Relaxed structures from a DFT study of HF adsorbed on bare NiSi(010), in the setting Pnma, whose b is the shortest axis

They can include metastable forms and reference structures, such as a clean host or a free molecule. Learned potentials proposed many of the starting structures, and made any amorphous part.

A slab (FHNi40Si40), relaxed in r2SCAN+rVV10 with the first 32 atoms held:
82
Lattice="10.1792 0 0 0 11.0949 0 0 0 24" pbc="T T F"
Si 4.181 0.468 5
Si 9.271 0.468 5
Si 1.636 2.305 5
Si 6.726 2.305 5
Ni 5.048 3.819 5
Ni 10.138 3.819 5
Ni 2.503 4.502 5
Ni 7.593 4.502 5
Si 4.181 6.016 5
Si 9.271 6.016 5
Si 1.636 7.853 5
Si 6.726 7.853 5
Ni 5.048 9.367 5
Ni 10.138 9.367 5
Ni 2.503 10.049 5
Ni 7.593 10.049 5
Ni 2.586 1.046 6.674
Ni 7.676 1.046 6.674
Ni 0.041 1.728 6.674
Ni 5.131 1.728 6.674
Si 3.453 3.242 6.674
Si 8.543 3.242 6.674
Si 0.908 5.079 6.674
Si 5.998 5.079 6.674
Ni 2.586 6.593 6.674
Ni 7.676 6.593 6.674
Ni 0.041 7.276 6.674
Ni 5.131 7.276 6.674
Si 3.453 8.79 6.674
Si 8.543 8.79 6.674
Si 0.908 10.627 6.674
Si 5.998 10.627 6.674
Si 4.181 5.863 8.208
Si 9.266 5.861 8.21
Si 1.637 8.005 8.208
Si 6.727 8.006 8.207
Ni 5.018 9.456 8.347
Si 4.165 0.563 8.419
Si 9.26 0.564 8.422
Si 1.627 2.212 8.421
Si 6.706 2.211 8.417
Ni 5.029 3.734 8.367
Ni 10.121 3.73 8.36
Ni 2.477 4.412 8.354
Ni 7.555 4.406 8.37
Ni 10.11 9.458 8.356
Ni 2.485 10.137 8.37
Ni 7.578 10.136 8.373
Ni 2.584 6.611 9.659
Ni 7.662 6.603 9.659
Ni 0.042 7.256 9.657
Ni 5.13 7.26 9.652
Si 0.883 5.146 9.921
Si 3.433 8.719 9.925
Si 8.519 8.707 9.923
Si 5.942 5.143 9.96
Ni 2.55 1.106 10.241
Ni 7.633 1.093 10.226
Ni 0.008 1.68 10.238
Ni 5.089 1.674 10.232
Si 3.504 3.336 10.177
Si 8.602 3.322 10.161
Si 6.021 10.545 10.159
Si 0.946 10.556 10.165
Ni 2.459 4.935 11.534
Ni 7.567 4.921 11.524
Ni 5.011 8.934 11.542
Ni 10.102 8.942 11.53
Si 4.139 0.024 11.639
Si 9.227 0.023 11.624
Si 6.687 2.767 11.581
Ni 10.072 4.181 11.622
Si 4.249 6.44 11.601
Si 9.363 6.403 11.608
Si 1.727 7.473 11.609
Si 6.824 7.473 11.61
Ni 2.432 9.698 11.611
Ni 7.519 9.7 11.6
Si 1.598 2.753 11.655
Ni 4.969 4.204 11.702
H 3.333 3.522 13.484
F 4.235 3.479 13.764

A slab (FHNi40Si40), relaxed in r2SCAN+rVV10 with the first 32 atoms held:
82
Lattice="10.1792 0 0 0 11.0949 0 0 0 24" pbc="T T F"
Si 4.181 0.468 5
Si 9.271 0.468 5
Si 1.636 2.305 5
Si 6.726 2.305 5
Ni 5.048 3.819 5
Ni 10.138 3.819 5
Ni 2.503 4.502 5
Ni 7.593 4.502 5
Si 4.181 6.016 5
Si 9.271 6.016 5
Si 1.636 7.853 5
Si 6.726 7.853 5
Ni 5.048 9.367 5
Ni 10.138 9.367 5
Ni 2.503 10.049 5
Ni 7.593 10.049 5
Ni 2.586 1.046 6.674
Ni 7.676 1.046 6.674
Ni 0.041 1.728 6.674
Ni 5.131 1.728 6.674
Si 3.453 3.242 6.674
Si 8.543 3.242 6.674
Si 0.908 5.079 6.674
Si 5.998 5.079 6.674
Ni 2.586 6.593 6.674
Ni 7.676 6.593 6.674
Ni 0.041 7.276 6.674
Ni 5.131 7.276 6.674
Si 3.453 8.79 6.674
Si 8.543 8.79 6.674
Si 0.908 10.627 6.674
Si 5.998 10.627 6.674
Si 4.177 5.829 8.183
Si 9.267 5.841 8.185
Si 1.63 8.034 8.179
Si 6.724 8.033 8.19
Si 4.166 0.563 8.403
Si 9.258 0.582 8.44
Si 1.624 2.194 8.43
Si 6.714 2.203 8.42
Ni 5.025 3.715 8.379
Ni 10.122 3.715 8.378
Ni 2.468 4.382 8.38
Ni 7.558 4.397 8.355
Ni 5.013 9.479 8.373
Ni 10.099 9.477 8.358
Ni 2.483 10.15 8.367
Ni 7.569 10.155 8.389
Ni 2.581 6.616 9.587
Ni 7.67 6.61 9.607
Ni 0.035 7.263 9.603
Ni 5.125 7.252 9.591
Si 0.877 5.172 9.895
Si 5.966 5.166 9.907
Si 3.426 8.704 9.901
Si 8.511 8.706 9.907
Ni 2.572 1.087 10.226
Ni 7.624 1.092 10.248
Ni 5.09 1.697 10.18
Si 3.448 3.285 10.205
Si 8.592 3.302 10.168
Si 0.971 10.565 10.17
Si 5.961 10.582 10.21
Ni 0.02 1.677 10.284
Ni 2.449 4.949 11.479
Ni 7.574 4.945 11.487
Ni 4.991 8.897 11.502
Ni 10.119 8.932 11.483
Si 9.223 0.008 11.599
Si 6.657 2.784 11.577
Ni 4.958 4.205 11.591
Ni 10.079 4.19 11.582
Si 4.247 6.437 11.564
Si 9.375 6.421 11.576
Si 1.729 7.434 11.573
Si 6.812 7.46 11.562
Ni 2.443 9.662 11.597
Ni 7.507 9.698 11.574
Si 1.59 2.692 11.749
Si 4.134 0.074 11.757
H 4.518 0.643 13.085
F 1.906 2.124 13.22

A slab (FHNi40Si40), relaxed in rev-vdW-DF2 with the first 32 atoms held:
82
Lattice="10.2708 0 0 0 11.1947 0 0 0 24.216" pbc="T T F"
Si 4.219 0.472 5.045
Si 9.354 0.472 5.045
Si 1.651 2.326 5.045
Si 6.787 2.326 5.045
Ni 5.093 3.853 5.045
Ni 10.229 3.853 5.045
Ni 2.526 4.543 5.045
Ni 7.661 4.543 5.045
Si 4.219 6.07 5.045
Si 9.354 6.07 5.045
Si 1.651 7.924 5.045
Si 6.787 7.924 5.045
Ni 5.093 9.451 5.045
Ni 10.229 9.451 5.045
Ni 2.526 10.139 5.045
Ni 7.661 10.139 5.045
Ni 2.609 1.055 6.734
Ni 7.745 1.055 6.734
Ni 0.041 1.744 6.734
Ni 5.177 1.744 6.734
Si 3.484 3.271 6.734
Si 8.62 3.271 6.734
Si 0.916 5.125 6.734
Si 6.052 5.125 6.734
Ni 2.609 6.652 6.734
Ni 7.745 6.652 6.734
Ni 0.041 7.341 6.734
Ni 5.177 7.341 6.734
Si 3.484 8.869 6.734
Si 8.62 8.869 6.734
Si 0.916 10.723 6.734
Si 6.052 10.723 6.734
Si 4.199 0.479 8.419
Si 9.328 0.479 8.418
Si 1.633 2.319 8.418
Si 6.766 2.316 8.423
Ni 5.08 3.844 8.416
Ni 10.217 3.847 8.412
Ni 2.511 4.533 8.415
Ni 7.646 4.533 8.411
Si 4.198 6.051 8.394
Si 9.335 6.052 8.396
Si 1.63 7.943 8.397
Si 6.769 7.943 8.396
Ni 5.08 9.462 8.417
Ni 10.209 9.461 8.418
Ni 2.51 10.149 8.409
Ni 7.646 10.148 8.411
Ni 5.162 7.323 10.049
Ni 2.596 1.075 10.117
Ni 7.733 1.079 10.128
Ni 0.028 1.723 10.104
Ni 5.165 1.715 10.122
Si 3.497 3.27 10.117
Si 8.636 3.282 10.114
Si 0.922 5.137 10.093
Si 6.059 5.137 10.091
Ni 2.597 6.673 10.057
Ni 7.732 6.673 10.055
Ni 0.024 7.326 10.056
Si 3.483 8.861 10.088
Si 8.613 8.867 10.107
Si 0.934 10.717 10.115
Si 6.079 10.712 10.124
Ni 2.492 4.572 11.646
Ni 7.629 4.582 11.648
Ni 5.056 9.416 11.644
Ni 10.195 9.421 11.648
Si 4.211 0.351 11.738
Si 9.367 0.358 11.727
Si 1.651 2.438 11.737
Si 6.791 2.455 11.731
Ni 5.054 3.894 11.654
Ni 10.191 3.892 11.656
Si 4.232 6.034 11.732
Si 9.371 6.037 11.738
Si 6.786 7.94 11.739
Si 1.66 7.955 11.735
Ni 2.482 10.096 11.662
Ni 7.622 10.088 11.699
H 5.921 10.75 13.649
F 6.75 10.911 14.089

A slab (FHNi40Si40), relaxed in vdW-DF2 with the first 32 atoms held:
82
Lattice="10.5823 0 0 0 11.5342 0 0 0 24.9504" pbc="T T F"
Si 4.347 0.486 5.198
Si 9.638 0.486 5.198
Si 1.701 2.396 5.198
Si 6.992 2.396 5.198
Ni 5.248 3.97 5.198
Ni 10.54 3.97 5.198
Ni 2.602 4.68 5.198
Ni 7.894 4.68 5.198
Si 4.347 6.254 5.198
Si 9.638 6.254 5.198
Si 1.701 8.164 5.198
Si 6.992 8.164 5.198
Ni 5.248 9.738 5.198
Ni 10.54 9.738 5.198
Ni 2.602 10.447 5.198
Ni 7.894 10.447 5.198
Ni 2.688 1.087 6.938
Ni 7.98 1.087 6.938
Ni 0.043 1.796 6.938
Ni 5.334 1.796 6.938
Si 3.59 3.37 6.938
Si 8.881 3.37 6.938
Si 0.944 5.28 6.938
Si 6.236 5.28 6.938
Ni 2.688 6.854 6.938
Ni 7.98 6.854 6.938
Ni 0.043 7.564 6.938
Ni 5.334 7.564 6.938
Si 3.59 9.138 6.938
Si 8.881 9.138 6.938
Si 0.944 11.048 6.938
Si 6.236 11.048 6.938
Si 4.309 0.469 8.648
Si 9.599 0.468 8.648
Si 1.665 2.417 8.647
Si 4.309 6.232 8.646
Si 9.6 6.231 8.644
Si 1.665 8.187 8.645
Si 6.956 8.186 8.645
Si 6.954 2.415 8.65
Ni 5.251 3.999 8.668
Ni 10.542 3.999 8.663
Ni 2.606 4.649 8.664
Ni 7.896 4.649 8.665
Ni 5.251 9.769 8.666
Ni 10.541 9.769 8.666
Ni 2.604 10.419 8.663
Ni 7.896 10.419 8.664
Ni 2.651 1.139 10.383
Ni 7.945 1.142 10.39
Ni 0.009 1.745 10.379
Ni 5.298 1.742 10.39
Si 3.609 3.329 10.399
Si 8.908 3.333 10.398
Si 0.966 5.323 10.395
Si 6.254 5.327 10.396
Ni 2.653 6.906 10.374
Ni 7.944 6.906 10.376
Ni 0.007 7.511 10.372
Ni 5.297 7.516 10.374
Si 3.608 9.096 10.396
Si 8.899 9.092 10.395
Si 0.966 11.088 10.398
Si 6.261 11.088 10.398
Ni 5.222 4.002 11.925
Ni 10.518 4.002 11.929
Ni 2.579 4.659 11.927
Ni 7.873 4.665 11.923
Ni 5.231 9.762 11.931
Ni 10.515 9.757 11.923
Ni 2.574 10.414 11.929
Ni 7.873 10.413 11.929
Si 4.316 0.359 12.059
Si 9.623 0.363 12.062
Si 1.682 2.519 12.071
Si 6.974 2.532 12.056
Si 4.329 6.142 12.067
Si 9.625 6.143 12.069
Si 1.681 8.273 12.067
Si 6.973 8.274 12.07
H 6.148 10.979 14.177
F 6.698 11.433 14.797

A slab (FHNi40Si40), relaxed in rev-vdW-DF2 with the first 32 atoms held:
82
Lattice="10.2708 0 0 0 11.1947 0 0 0 24.216" pbc="T T F"
Si 4.219 0.472 5.045
Si 9.354 0.472 5.045
Si 1.651 2.326 5.045
Si 6.787 2.326 5.045
Ni 5.093 3.853 5.045
Ni 10.229 3.853 5.045
Ni 2.526 4.543 5.045
Ni 7.661 4.543 5.045
Si 4.219 6.07 5.045
Si 9.354 6.07 5.045
Si 1.651 7.924 5.045
Si 6.787 7.924 5.045
Ni 5.093 9.451 5.045
Ni 10.229 9.451 5.045
Ni 2.526 10.139 5.045
Ni 7.661 10.139 5.045
Ni 2.609 1.055 6.734
Ni 7.745 1.055 6.734
Ni 0.041 1.744 6.734
Ni 5.177 1.744 6.734
Si 3.484 3.271 6.734
Si 8.62 3.271 6.734
Si 0.916 5.125 6.734
Si 6.052 5.125 6.734
Ni 2.609 6.652 6.734
Ni 7.745 6.652 6.734
Ni 0.041 7.341 6.734
Ni 5.177 7.341 6.734
Si 3.484 8.869 6.734
Si 8.62 8.869 6.734
Si 0.916 10.723 6.734
Si 6.052 10.723 6.734
Si 4.204 5.894 8.264
Si 9.34 5.909 8.268
Si 1.634 8.091 8.261
Si 6.774 8.092 8.271
Ni 5.068 3.756 8.446
Ni 10.209 3.755 8.448
Ni 7.626 4.438 8.423
Ni 5.058 9.563 8.443
Ni 10.19 9.56 8.427
Ni 2.501 10.234 8.438
Si 4.186 0.567 8.472
Si 9.326 0.586 8.511
Si 1.623 2.214 8.503
Si 6.761 2.224 8.489
Ni 2.49 4.422 8.451
Ni 7.633 10.239 8.457
Ni 2.603 6.679 9.698
Ni 7.737 6.676 9.717
Ni 0.033 7.324 9.713
Ni 5.17 7.311 9.7
Si 0.895 5.211 9.976
Si 6.033 5.202 9.988
Si 3.469 8.789 9.98
Si 8.6 8.796 9.989
Si 8.664 3.331 10.248
Si 0.975 10.661 10.249
Ni 2.592 1.097 10.309
Ni 7.691 1.1 10.324
Ni 5.134 1.713 10.251
Si 3.485 3.317 10.286
Si 6.019 10.677 10.292
Ni 0.017 1.692 10.363
Ni 2.472 4.975 11.587
Ni 7.642 4.964 11.594
Ni 5.036 8.993 11.609
Ni 10.211 9.037 11.59
Si 9.303 0.036 11.717
Si 6.714 2.777 11.694
Ni 5.012 4.226 11.684
Ni 10.173 4.21 11.67
Si 9.465 6.443 11.699
Si 4.295 6.463 11.686
Si 1.751 7.537 11.695
Si 6.885 7.562 11.685
Ni 2.471 9.768 11.684
Ni 7.581 9.804 11.668
Si 4.168 0.091 11.844
Si 1.597 2.702 11.842
H 4.569 0.669 13.175
F 1.911 2.13 13.332

A slab (FHNi40Si40), relaxed in vdW-DF2 with the first 32 atoms held:
82
Lattice="10.5823 0 0 0 11.5342 0 0 0 24.9504" pbc="T T F"
Si 4.347 0.486 5.198
Si 9.638 0.486 5.198
Si 1.701 2.396 5.198
Si 6.992 2.396 5.198
Ni 5.248 3.97 5.198
Ni 10.54 3.97 5.198
Ni 2.602 4.68 5.198
Ni 7.894 4.68 5.198
Si 4.347 6.254 5.198
Si 9.638 6.254 5.198
Si 1.701 8.164 5.198
Si 6.992 8.164 5.198
Ni 5.248 9.738 5.198
Ni 10.54 9.738 5.198
Ni 2.602 10.447 5.198
Ni 7.894 10.447 5.198
Ni 2.688 1.087 6.938
Ni 7.98 1.087 6.938
Ni 0.043 1.796 6.938
Ni 5.334 1.796 6.938
Si 3.59 3.37 6.938
Si 8.881 3.37 6.938
Si 0.944 5.28 6.938
Si 6.236 5.28 6.938
Ni 2.688 6.854 6.938
Ni 7.98 6.854 6.938
Ni 0.043 7.564 6.938
Ni 5.334 7.564 6.938
Si 3.59 9.138 6.938
Si 8.881 9.138 6.938
Si 0.944 11.048 6.938
Si 6.236 11.048 6.938
Si 4.307 0.477 8.642
Si 6.966 2.408 8.644
Si 4.314 6.2 8.622
Si 9.599 6.218 8.619
Si 1.663 8.205 8.615
Si 6.959 8.213 8.629
Si 9.62 0.493 8.677
Si 1.671 2.382 8.682
Ni 5.253 3.98 8.653
Ni 10.549 3.975 8.667
Ni 2.603 4.619 8.703
Ni 7.896 4.641 8.65
Ni 5.25 9.791 8.702
Ni 10.537 9.784 8.654
Ni 2.603 10.435 8.66
Ni 7.9 10.441 8.658
Si 0.919 5.365 10.34
Ni 2.648 6.886 10.307
Ni 7.949 6.911 10.325
Ni 0.002 7.535 10.303
Ni 5.302 7.504 10.318
Si 3.575 9.047 10.34
Ni 7.961 1.138 10.393
Ni 5.319 1.757 10.357
Si 3.626 3.299 10.433
Si 8.912 3.321 10.393
Si 6.258 5.336 10.358
Si 8.889 9.096 10.358
Si 0.975 11.092 10.404
Si 6.24 11.133 10.447
Ni 2.675 1.142 10.475
Ni 0.03 1.733 10.503
Ni 2.545 4.698 11.825
Ni 5.201 9.695 11.819
Ni 5.234 4.044 11.905
Ni 10.496 4.07 11.886
Ni 7.898 4.71 11.877
Ni 10.518 9.72 11.886
Ni 2.564 10.337 11.883
Ni 7.86 10.386 11.91
Si 6.982 2.585 12.02
Si 4.304 6.164 12.019
Si 6.965 8.246 12.025
Si 4.304 0.313 12.098
Si 9.593 0.316 12.086
Si 1.64 2.561 12.133
Si 9.636 6.217 12.073
Si 1.671 8.207 12.059
H 4.603 0.974 13.403
F 1.834 1.902 13.629
